Relaxed structures: R-3c InF3(10-14) on F-43m ZnTe(110)

2 cells of InF3(10-14) on 3 of ZnTe(110), with [20-2-1] along [1-1-2]; the film is strained by +3.7% and −2.9% in the plane and −1.2% along its normal. The learned potential PET-MAD placed the film on the substrate, for up to three pairs of terminations. DFT then relaxed up to 6 Å on each side of the interface, with the rest of the substrate held and the rest of the film rigid, and the same atoms of each slab alone.

The strained slab of R-3c InF3(10-14) alone (84 F and 28 In atoms), relaxed in r2SCAN+rVV10:
112
Lattice="4.303 6.0853 0 -8.606 6.0853 0 0 0 33.6" pbc="T T F"
F -4.614 7.186 6.738
F 0.18 8.368 6.743
F 0.337 5.281 7.493
F -7.569 6.303 7.495
F -1.806 2.714 8.241
F -4.971 9.51 8.243
In -5.692 7.367 8.329
In 0.716 7.407 8.329
In -1.259 4.636 8.578
In -3.34 10.666 8.577
F -5.709 5.285 8.809
F -1.238 6.694 8.812
F 1.348 2.096 9.396
F 2.005 6.2 9.396
F -3.093 4.882 9.463
F -2.5 9.019 9.465
F -4.606 7.299 10.15
F 0.293 8.411 10.149
F -0.16 4.343 10.291
F -3.979 11.609 10.29
In -3.686 5.789 11.245
In -1.44 8.764 11.243
F -1.034 1.812 11.267
In 0.784 2.785 11.285
F 2.535 3.853 11.257
In 2.844 5.891 11.283
F -5.42 4.706 11.401
F -1.88 6.766 11.398
F -2.673 4.233 12.238
F 1.028 6.201 12.21
F -6.923 7.262 12.21
F -3.245 9.198 12.237
F 0.118 3.593 13.081
F 3.821 5.517 13.081
F -4.185 6.636 13.081
F -0.482 8.559 13.081
F -2.068 1.92 14.048
F -6.371 4.962 14.048
In -1.696 3.937 14.054
F -1.335 5.957 14.06
In -5.999 6.98 14.054
In 0.453 6.977 14.053
F -5.638 9 14.06
In -3.85 10.019 14.053
F 0.79 1.244 15.02
F -3.513 4.287 15.02
F 1.389 5.395 15.027
F -2.914 8.438 15.027
F -0.744 3.624 15.882
F -5.047 6.667 15.882
F -0.145 7.786 15.882
F -4.447 10.828 15.882
F 1.972 3.07 16.848
F -2.331 6.112 16.848
In 0.19 2.041 16.853
In -4.113 5.084 16.853
In 2.344 5.087 16.855
F 2.706 7.107 16.861
In -1.959 8.13 16.855
F -1.597 10.15 16.861
F -3.177 3.502 17.828
F 0.527 5.437 17.821
F -7.48 6.545 17.828
F -3.776 8.479 17.821
F -0.407 2.85 18.683
F 3.296 4.774 18.682
F -4.71 5.893 18.683
F -1.007 7.816 18.682
F 1.71 7.262 19.649
F -2.593 10.305 19.649
In -2.221 3.194 19.655
F -1.86 5.214 19.662
In -6.524 6.237 19.655
In -0.072 6.234 19.654
F -6.163 8.257 19.662
In -4.375 9.277 19.654
F 0.265 0.501 20.621
F -4.038 3.544 20.621
F 0.863 4.652 20.629
F -3.44 7.695 20.629
F -1.304 2.95 21.514
F -5.607 5.992 21.514
F -0.681 7.028 21.491
F -4.984 10.07 21.491
F 2.214 6.402 22.301
F -2.089 9.445 22.301
In -0.325 1.358 22.402
F 1.467 2.35 22.429
In -4.628 4.401 22.402
F -2.836 5.392 22.429
In 1.828 4.383 22.473
In -2.475 7.426 22.473
F -3.744 2.808 23.418
F -8.047 5.85 23.418
F 0.094 4.712 23.564
F -4.209 7.754 23.564
F -0.776 2.152 24.294
F -5.079 5.194 24.294
F -1.516 6.978 24.291
F -5.819 10.021 24.291
F 1.633 6.47 24.848
F -2.67 9.513 24.848
In -2.654 2.444 25.115
In -6.957 5.486 25.115
In -0.306 5.741 25.383
In -4.609 8.784 25.383
F -2.1 4.358 25.495
F -6.403 7.401 25.495
F 0.134 7.846 26.289
F -4.169 10.889 26.289
F 0.298 4.71 26.905
F -4.005 7.753 26.905
